Relaxed crystal structures

LiCu3Ge2O6 (R-3c), relaxed in r2SCAN:
{"group": "R-3c", "cell": {"a": 5.016, "c": 34.22}, "sites": [["Cu", "18e", 0.3252, 0, 0.25], ["Ge", "12c", 0, 0, 0.1666], ["Li", "6b", 0, 0, 0], ["O", "36f", 0.0001, 0.3609, 0.5294]]}

Cu3Zn2AsO6 (R-3c), relaxed in r2SCAN:
{"group": "R-3c", "cell": {"a": 5.213, "c": 34.12}, "sites": [["Cu", "18e", 0.3733, 0, 0.25], ["Zn", "12c", 0, 0, 0.1687], ["As", "6b", 0, 0, 0], ["O", "36f", 0.0053, 0.301, 0.5295]]}

Cu3NiPd2O6 (Pmmm), relaxed in r2SCAN:
{"group": "Pmmm", "cell": {"a": 2.946, "b": 8.852, "c": 5.159}, "sites": [["Ni", "1e", 0, 0.5, 0], ["Pd", "2m", 0, 0.1727, 0], ["Cu", "1d", 0.5, 0, 0.5], ["Cu", "2p", 0.5, 0.3462, 0.5], ["O", "2q", 0, 0, 0.2585], ["O", "4u", 0, 0.3478, 0.2522]]}

Cu3NiPd2O6 (Pmna), relaxed in r2SCAN:
{"group": "Pmna", "cell": {"a": 5.169, "b": 12.381, "c": 4.158}, "sites": [["Cu", "2a", 0, 0, 0], ["Cu", "4h", 0, 0.3456, 0.0021], ["Ni", "2c", 0.5, 0.5, 0], ["Pd", "4h", 0, 0.1728, 0.5002], ["O", "4g", 0.25, 0.0807, 0.25], ["O", "4g", 0.25, 0.4285, 0.25], ["O", "4g", 0.25, 0.735, 0.25]]}

Cu3Pd2PtO6 (Pmna), relaxed in r2SCAN:
{"group": "Pmna", "cell": {"a": 5.244, "b": 12.597, "c": 4.228}, "sites": [["Cu", "2a", 0, 0, 0], ["Cu", "4h", 0, 0.3332, -0.0069], ["Pt", "2c", 0.5, 0.5, 0], ["Pd", "4h", 0, 0.1657, 0.4996], ["O", "4g", 0.25, 0.0773, 0.25], ["O", "4g", 0.25, 0.4109, 0.25], ["O", "4g", 0.25, 0.7461, 0.25]]}

Cu3NiPd2O6 (I4122), relaxed in r2SCAN:
{"group": "I4_122", "cell": {"a": 4.136, "c": 31.145}, "sites": [["Ni", "4a", 0, 0, 0], ["Pd", "8c", 0, 0, 0.3324], ["Cu", "4b", 0, 0, 0.5], ["Cu", "8c", 0, 0, 0.1678], ["O", "8f", 0.2321, 0.25, 0.125], ["O", "16g", 0.252, 0.2667, 0.4605]]}

AgCu3Pd2O6 (Pmna), relaxed in r2SCAN:
{"group": "Pmna", "cell": {"a": 5.263, "b": 12.943, "c": 4.186}, "sites": [["Cu", "2a", 0, 0, 0], ["Cu", "4h", 0, 0.3213, 0.0121], ["Ag", "2c", 0.5, 0.5, 0], ["Pd", "4h", 0, 0.1622, 0.5008], ["O", "4g", 0.25, 0.0757, 0.25], ["O", "4g", 0.25, 0.3961, 0.25], ["O", "4g", 0.25, 0.7511, 0.25]]}
